Relaxed point defects in Mg2Ge3O8 (P4332)

Each is one defect in a periodic cell, named by the atoms that it adds and removes. Nearby atoms may have rearranged, and its site needn't be the most stable one. Unless it was free, the lattice is the bulk crystal's, which may come from another functional.

Ge in place of one O atom (Ge25Mg16O63, charge -1, atomic moments summing to 0.5 μB), loosely relaxed in r2SCAN:
104
Lattice="8.2496 8.2496 0 8.2496 0 -8.2496 0 8.2496 -8.2496" pbc="T T T"
Mg 8.272 8.305 -16.425
Mg 10.874 10.606 -14.908
Mg 14.425 14.418 -14.462
Ge 9.466 9.064 -13.571
O 13.235 13.175 -13.592
Ge 7.195 9.237 -13.451
Ge 13.422 11.372 -13.375
Ge 11.351 13.423 -13.359
O 11.474 11.455 -13.249
O 6.967 7.266 -13.142
Mg 8.269 12.332 -12.395
Mg 16.453 12.409 -12.388
Mg 12.329 8.288 -12.343
Mg 12.367 16.455 -12.339
O 13.233 11.263 -11.5
O 11.254 13.261 -11.548
O 7.203 9.083 -11.38
Ge 7.172 7.182 -11.339
Ge 9.405 9.161 -11.251
Ge 11.393 11.349 -11.258
O 11.305 9.476 -11.185
O 9.441 11.327 -11.19
O 7.31 5.341 -11.143
O 5.261 7.259 -11.096
O 9.044 7.344 -10.969
Mg 10.32 6.122 -10.294
Mg 6.195 10.32 -10.322
Mg 14.39 10.302 -10.279
Mg 10.321 14.444 -10.333
O 7.359 3.283 -9.401
O 9.146 9.528 -9.411
O 11.182 11.545 -9.444
O 7.385 11.585 -9.431
Ge 9.234 3.08 -9.273
Ge 7.174 5.109 -9.268
O 7.069 7.062 -9.325
Ge 5.137 7.163 -9.29
Ge 13.377 7.234 -9.326
Ge 9.289 11.349 -9.273
Ge 7.23 13.411 -9.309
O 9.148 5.033 -9.183
O 9.178 13.329 -9.182
O 5.365 5.268 -9.123
O 3.326 7.008 -9.103
O 11.561 7.011 -9.121
O 5.367 9.071 -9.086
O 13.443 9.101 -9.089
Mg 8.256 8.225 -8.286
Mg 4.14 4.115 -8.217
O 9.392 3.276 -7.462
O 7.428 5.257 -7.362
O 1.272 7.013 -7.391
O 9.495 7.017 -7.37
O 9.393 11.527 -7.439
O 7.431 13.548 -7.409
O 5.106 7.253 -7.311
O 13.256 7.271 -7.343
O 3.383 8.984 -7.289
Ge 5.216 9.249 -7.282
Ge 13.332 9.287 -7.256
Ge 9.241 5.139 -7.188
Ge 3.102 7.194 -7.232
Ge 11.315 7.198 -7.232
Ge 9.251 13.401 -7.196
O 6.887 0.838 -7.074
O 2.993 5.231 -7.096
O 11.24 5.196 -7.126
O 11.462 9.025 -7.097
O 4.829 11.081 -7.058
O 4.955 2.851 -7.023
O 7.075 9.161 -7.007
Mg 10.283 10.297 -6.218
Mg 6.206 6.132 -6.132
O 1.191 5.028 -5.369
O 9.464 5.027 -5.368
O 4.962 4.909 -5.278
O 3.283 6.981 -5.331
O 11.477 6.985 -5.341
O 5.256 9.385 -5.268
O 5.207 1.114 -5.244
Ge 7.236 9.286 -5.176
Ge 5.151 3.086 -5.134
Ge 3.089 5.16 -5.131
O 6.993 11.182 -5.073
O 6.946 2.943 -4.98
O 3.156 3.171 -5.043
O 9.052 9.431 -4.983
O 7.091 7.401 -4.943
O 2.949 4.965 -3.312
O 2.858 1.19 -3.218
O 4.902 2.95 -3.234
O 7.305 9.202 -3.198
Ge 3.093 3.076 -3.067
Ge 7.223 7.205 -3.119
Ge 9.288 9.266 -3.092
O 1.107 3.003 -2.998
O 9.111 7.45 -2.969
O 7.392 5.389 -2.947
O 5.334 7.36 -2.898
O 0.888 1.255 -1.206
O 2.905 3.236 -1.234
O 7.133 7.158 -1.138
O 5.413 5.35 -0.958
Mg 4.189 4.185 -0.097

Ge in place of one Mg atom (Ge25Mg15O64, charge +2), loosely relaxed in r2SCAN:
104
Lattice="8.2496 8.2496 0 8.2496 0 -8.2496 0 8.2496 -8.2496" pbc="T T T"
Ge 8.274 8.274 -16.476
Mg 10.318 10.317 -14.434
Mg 14.437 14.418 -14.404
O 13.23 13.184 -13.543
Ge 7.269 9.275 -13.396
Ge 13.422 11.367 -13.408
Ge 11.343 13.421 -13.383
O 11.446 11.445 -13.306
O 7.095 7.398 -13.196
O 9.076 9.416 -13.238
Mg 16.485 12.367 -12.361
Mg 12.391 16.484 -12.384
O 11.207 13.229 -11.567
O 7.32 9.186 -11.451
O 11.132 9.447 -11.479
O 13.185 11.206 -11.522
Ge 7.224 7.191 -11.362
Ge 9.317 9.251 -11.344
Ge 11.368 11.342 -11.33
O 7.361 5.371 -11.166
O 9.108 7.435 -11.219
O 9.377 11.244 -11.249
O 5.335 7.361 -11.13
Mg 10.307 6.199 -10.324
Mg 6.177 10.307 -10.302
Mg 14.421 10.346 -10.315
Mg 10.347 14.436 -10.331
O 9.149 9.486 -9.462
O 11.169 11.484 -9.505
O 7.397 3.306 -9.406
O 7.121 7.12 -9.381
O 7.398 11.557 -9.432
Ge 7.192 5.14 -9.278
Ge 5.14 7.223 -9.31
Ge 13.357 7.242 -9.274
Ge 9.294 11.295 -9.286
Ge 7.227 13.356 -9.259
Ge 9.275 3.103 -9.231
O 9.186 5.05 -9.182
O 9.185 13.325 -9.157
O 5.372 5.335 -9.14
O 3.306 7.095 -9.104
O 11.559 7.07 -9.105
O 5.283 9.108 -9.066
O 13.556 9.122 -9.055
Mg 12.368 12.39 -8.268
Mg 8.259 8.258 -8.243
O 9.406 11.479 -7.458
O 9.418 3.265 -7.426
O 7.437 5.284 -7.393
O 9.489 7.04 -7.354
O 1.182 7.186 -7.398
O 7.447 13.555 -7.38
O 5.051 7.319 -7.315
O 13.327 7.345 -7.315
Ge 5.158 9.317 -7.251
Ge 13.321 9.303 -7.261
Ge 9.252 5.158 -7.184
O 2.913 5.309 -7.153
Ge 11.298 7.216 -7.209
Ge 3.104 7.27 -7.227
Ge 9.241 13.319 -7.199
O 7.186 0.853 -7.069
O 5.015 2.866 -7.071
O 11.245 5.252 -7.125
O 11.481 9.044 -7.097
O 3.264 9.075 -7.085
O 5.022 11.132 -7.053
O 7.04 9.147 -7.015
Mg 6.2 6.177 -6.194
Mg 10.286 10.284 -6.217
O 1.182 5.015 -5.385
O 9.449 5.022 -5.368
O 5.31 1.1 -5.339
O 4.953 4.933 -5.332
O 3.2 6.998 -5.338
O 11.487 6.997 -5.333
O 5.253 9.376 -5.257
Ge 5.176 3.117 -5.182
Ge 7.216 9.293 -5.206
O 6.998 2.915 -5.05
O 3.178 3.177 -5.074
Ge 3.069 5.175 -5.135
O 9.045 9.405 -5.023
O 6.997 11.168 -5.015
O 7.071 7.396 -4.944
Mg 8.229 4.145 -4.126
Mg 4.126 8.228 -4.107
O 4.933 2.919 -3.298
O 2.919 4.952 -3.319
O 2.866 1.18 -3.236
O 7.345 9.185 -3.177
Ge 9.303 9.24 -3.183
Ge 3.117 3.068 -3.075
Ge 7.243 7.227 -3.146
O 1.099 2.911 -2.942
O 7.377 5.427 -2.868
O 9.122 7.446 -2.947
O 5.384 7.376 -2.824
O 2.914 3.199 -1.253
O 0.852 1.182 -1.064
O 7.229 7.23 -1.022
O 5.428 5.383 -0.875
Mg 4.145 4.125 -0.024

Ge in place of one Mg atom (Ge25Mg15O64, charge +1, atomic moments summing to 0.8 μB), loosely relaxed in r2SCAN:
104
Lattice="8.2496 8.2496 0 8.2496 0 -8.2496 0 8.2496 -8.2496" pbc="T T T"
Ge 8.348 8.347 -16.404
Mg 10.286 10.285 -14.465
Mg 14.442 14.414 -14.416
O 13.223 13.175 -13.554
Ge 7.226 9.286 -13.391
Ge 13.411 11.356 -13.417
Ge 11.334 13.411 -13.394
O 11.429 11.428 -13.322
O 7.068 7.399 -13.188
O 9.044 9.416 -13.237
Mg 16.471 12.381 -12.385
Mg 12.367 16.471 -12.37
O 11.198 13.222 -11.576
O 11.12 9.441 -11.491
O 13.175 11.197 -11.528
Ge 7.213 7.194 -11.362
O 7.304 9.185 -11.438
Ge 9.302 9.254 -11.351
O 9.371 11.243 -11.254
Ge 11.357 11.333 -11.339
O 7.351 5.376 -11.177
O 9.1 7.437 -11.218
O 5.324 7.351 -11.124
Mg 10.321 6.21 -10.332
Mg 6.169 10.321 -10.291
Mg 14.415 10.334 -10.31
Mg 10.335 14.441 -10.336
O 9.141 9.491 -9.465
O 11.17 11.472 -9.515
O 7.401 3.312 -9.433
O 7.12 7.12 -9.38
O 7.396 11.57 -9.429
Ge 9.288 3.109 -9.276
Ge 7.196 5.138 -9.288
Ge 5.139 7.213 -9.306
Ge 13.382 7.25 -9.266
Ge 9.289 11.304 -9.283
Ge 7.235 13.381 -9.251
O 9.185 5.063 -9.197
O 9.198 13.306 -9.168
O 5.377 5.324 -9.149
O 3.313 7.069 -9.102
O 11.57 7.073 -9.107
O 5.283 9.1 -9.064
O 13.531 9.128 -9.049
Mg 12.381 12.365 -8.28
Mg 8.261 8.26 -8.24
O 9.418 3.264 -7.458
O 9.416 11.48 -7.457
O 7.439 5.283 -7.401
O 9.492 7.036 -7.36
O 7.452 13.53 -7.372
O 1.242 7.023 -7.348
O 5.063 7.304 -7.316
O 13.307 7.331 -7.302
Ge 9.255 5.15 -7.199
Ge 3.109 7.226 -7.215
Ge 11.306 7.218 -7.213
Ge 5.15 9.302 -7.248
Ge 13.334 9.308 -7.236
Ge 9.265 13.333 -7.191
O 11.243 5.247 -7.131
O 2.983 5.251 -7.125
O 3.264 9.044 -7.087
O 11.48 9.045 -7.088
O 5.01 11.119 -7.06
O 7.023 0.898 -7.008
O 4.996 2.874 -7.049
O 7.036 9.141 -7.01
Mg 6.211 6.169 -6.181
Mg 10.299 10.298 -6.203
O 1.204 4.994 -5.376
O 9.442 5.009 -5.382
O 5.251 1.128 -5.268
O 4.983 4.938 -5.299
O 3.231 6.99 -5.327
O 11.474 6.985 -5.331
O 5.247 9.371 -5.259
Ge 5.171 3.12 -5.159
Ge 7.219 9.288 -5.196
O 3.19 3.19 -5.063
Ge 3.093 5.171 -5.132
O 6.991 2.925 -5.021
O 9.045 9.415 -5.023
O 6.985 11.17 -5.027
O 7.073 7.395 -4.932
Mg 8.224 4.153 -4.121
Mg 4.131 8.224 -4.099
O 2.876 1.204 -3.259
O 4.938 2.957 -3.269
O 2.957 4.984 -3.315
O 7.332 9.198 -3.195
Ge 9.311 9.265 -3.168
Ge 3.121 3.093 -3.081
Ge 7.251 7.235 -3.12
O 1.129 2.984 -3.002
O 9.13 7.452 -2.973
O 7.384 5.429 -2.869
O 5.383 7.383 -2.822
O 2.927 3.23 -1.262
O 0.905 1.242 -1.232
O 7.233 7.231 -1.019
O 5.429 5.382 -0.868
Mg 4.153 4.13 -0.028

One interstitial Mg atom (Ge48Mg33O128, charge +2), relaxed in r2SCAN:
209
Lattice="8.2496 -8.2496 -8.2496 8.2496 8.2496 -8.2496 8.2496 -8.2496 8.2496" pbc="T T T"
O 15.288 0.903 -15.234
Mg 14.449 -2.08 -14.416
O 15.322 -0.855 -13.181
Mg 12.362 -0.021 -12.357
O 19.465 -3.274 -11.578
O 13.164 2.969 -11.535
Ge 15.468 -1.042 -11.364
Ge 11.367 -5.15 -11.338
Ge 19.607 -5.156 -11.329
Ge 11.349 3.087 -11.32
O 17.623 -5.242 -11.241
O 15.625 -2.864 -11.165
O 13.58 -0.897 -11.116
Mg 14.434 -6.165 -10.282
Mg 10.33 -2.042 -10.325
O 11.152 -5.032 -9.523
O 19.418 -5.007 -9.503
O 11.174 3.244 -9.505
O 17.389 -6.991 -9.444
O 15.66 -4.914 -9.405
O 15.374 -1.13 -9.372
Ge 9.274 -5.167 -9.256
Ge 17.537 -5.181 -9.27
Ge 15.445 -3.099 -9.287
Ge 13.387 -1.031 -9.3
Ge 9.281 3.074 -9.262
O 17.457 -3.155 -9.157
O 13.549 -7.389 -9.055
O 21.804 -7.393 -9.059
O 13.63 -2.924 -9.13
O 11.571 -1.165 -9.107
O 13.557 0.861 -9.057
Mg 12.377 -4.154 -8.272
Mg 8.26 -8.237 -8.192
Mg 16.51 -8.242 -8.232
Mg 8.27 0.017 -8.238
O 9.423 -4.993 -7.446
O 17.684 -4.989 -7.427
O 7.453 -2.965 -7.399
O 15.702 -2.939 -7.384
O 9.506 -1.207 -7.365
O 9.415 3.268 -7.447
O 7.449 5.312 -7.397
O 13.312 -9.185 -7.312
O 13.315 -0.933 -7.313
Ge 11.335 -9.264 -7.214
Ge 19.58 -9.274 -7.223
Ge 13.406 -7.202 -7.235
Ge 21.655 -7.204 -7.233
Ge 9.274 -3.098 -7.206
Ge 17.506 -3.143 -7.232
Ge 11.323 -1.021 -7.219
Ge 13.399 1.036 -7.242
Ge 9.271 5.156 -7.198
O 19.773 -7.453 -7.091
O 11.515 -7.446 -7.078
O 11.251 -3.003 -7.129
O 11.521 0.801 -7.063
O 15.296 -7.36 -6.992
O 13.262 -5.382 -7.049
O 21.506 -5.379 -7.044
O 7.04 0.875 -6.989
O 15.302 0.877 -6.985
O 13.281 2.851 -7.027
Mg 14.455 -10.32 -6.176
Mg 10.301 -6.206 -6.196
Mg 18.552 -6.245 -6.201
Mg 6.244 -2.076 -6.177
Mg 14.414 -2.101 -6.186
Mg 10.291 2.05 -6.205
O 9.451 -3.235 -5.388
O 17.643 -3.094 -5.36
O 9.457 5.01 -5.381
O 11.484 -9.513 -5.326
O 19.739 -9.506 -5.332
O 13.499 -7.125 -5.252
O 13.23 -3.325 -5.284
O 11.486 -1.266 -5.334
Ge 7.232 -7.215 -5.163
Ge 15.476 -7.224 -5.173
O 21.741 -7.116 -5.249
Ge 5.181 -5.145 -5.163
Ge 13.413 -5.149 -5.156
Ge 7.239 1.031 -5.167
O 13.529 1.093 -5.23
Ge 5.175 3.112 -5.156
Ge 11.347 -11.33 -5.149
Ge 19.593 -11.323 -5.146
O 11.437 -5.063 -5.06
O 19.655 -5.032 -5.082
Ge 11.338 -3.086 -5.139
O 11.446 3.179 -5.063
O 9.049 -7.077 -4.986
O 17.296 -7.075 -4.979
O 6.991 -5.32 -5.014
O 15.236 -5.332 -5.028
O 15.468 -0.919 -4.953
O 9.056 1.177 -4.98
O 6.99 2.919 -5.022
O 15.326 -9.111 -4.924
O 7.075 -0.854 -4.922
Mg 16.486 -12.317 -4.135
Mg 12.356 -8.261 -4.117
Mg 8.242 -4.107 -4.136
Mg 16.461 -4.148 -4.127
Mg 4.148 -0.002 -4.086
Mg 12.317 -0.01 -4.112
Mg 8.232 4.137 -4.146
O 19.437 -11.522 -3.324
O 13.18 -5.3 -3.264
O 11.202 -3.265 -3.321
O 19.439 -3.26 -3.327
O 4.932 2.942 -3.264
O 13.183 2.944 -3.269
O 7.308 -7.309 -3.186
O 15.559 -7.311 -3.183
O 11.116 -7.047 -3.235
O 19.363 -7.041 -3.25
O 7.311 0.942 -3.184
O 11.109 1.211 -3.221
Ge 15.464 -9.288 -3.107
Ge 9.298 -7.226 -3.099
Ge 17.541 -7.239 -3.094
Ge 11.36 -5.156 -3.077
Ge 15.418 -1.055 -3.08
Ge 7.224 -1.048 -3.102
Ge 9.288 1.018 -3.09
O 9.103 -9.046 -2.95
O 9.377 -5.25 -3
O 17.629 -5.247 -2.999
O 9.111 -0.799 -2.952
O 15.597 -11.109 -2.914
O 13.569 -9.139 -2.867
O 17.355 -9.056 -2.948
O 7.36 -2.867 -2.922
O 15.623 -2.86 -2.928
O 5.332 -0.903 -2.862
O 13.572 -0.878 -2.885
Mg 10.325 -10.302 -2.12
Mg 6.165 -6.158 -2.06
Mg 10.32 -2.052 -2.081
Mg 14.424 -14.424 -2.05
Mg 14.407 -6.185 -2.04
Mg 2.101 -2.061 -2.04
O 11.173 -5.013 -1.257
O 17.377 -15.26 -1.198
O 15.643 -13.183 -1.18
O 9.153 -6.987 -1.207
O 17.397 -6.991 -1.206
O 7.389 -4.93 -1.175
O 15.638 -4.932 -1.182
O 15.406 -1.105 -1.155
O 15.366 -9.374 -1.117
Ge 13.395 -9.287 -1.057
O 7.125 -1.127 -1.125
Ge 15.454 -11.358 -1.031
Ge 9.281 -5.164 -1.024
Ge 7.202 -3.11 -1.031
Ge 15.463 -3.117 -1.025
Ge 5.149 -1.031 -1.039
Ge 13.381 -1.025 -1.042
O 17.438 -11.446 -0.946
O 13.628 -11.168 -0.882
O 11.552 -9.434 -0.865
O 9.185 -3.187 -0.938
O 17.432 -3.189 -0.941
O 5.382 -2.924 -0.888
O 13.648 -2.902 -0.907
O 3.325 -1.159 -0.856
O 11.571 -1.173 -0.868
O 13.53 -7.41 -0.79
Mg 12.387 -12.387 -0.013
Mg 8.252 -8.211 -0.023
Mg 4.155 -4.148 -0.003
Mg 12.397 -4.127 -0.03
O 9.409 -4.981 0.799
O 7.446 -2.952 0.859
O 1.266 -1.209 0.887
O 9.513 -1.202 0.889
O 13.32 -0.939 0.929
O 9.484 -9.393 1.031
Ge 11.357 -9.257 0.981
O 13.282 -9.207 0.969
Ge 13.412 -7.195 1.026
Ge 9.264 -3.089 1.039
O 11.226 -11.225 1.149
O 3.003 -3.004 1.123
O 11.254 -3.002 1.121
O 11.509 -7.452 1.184
O 13.255 -5.38 1.201
Mg 10.311 -6.164 2.023
O 13.239 -11.552 2.94
O 9.459 -3.238 2.859
O 11.344 -9.484 2.982
O 13.496 -7.124 2.995
O 4.993 -3.321 2.951
O 13.231 -3.322 2.959
Ge 11.393 -11.357 3.118
Mg 9.281 -9.281 3.093
Ge 7.205 -7.169 3.069
Ge 5.167 -5.131 3.1
O 9.078 -7.219 3.205
O 7.01 -5.323 3.247
O 11.438 -5.066 3.192
O 7.337 -7.337 5.038
O 11.11 -7.053 5.003
O 9.169 -9.078 5.156
Ge 9.305 -7.205 5.206
O 9.355 -5.28 5.218
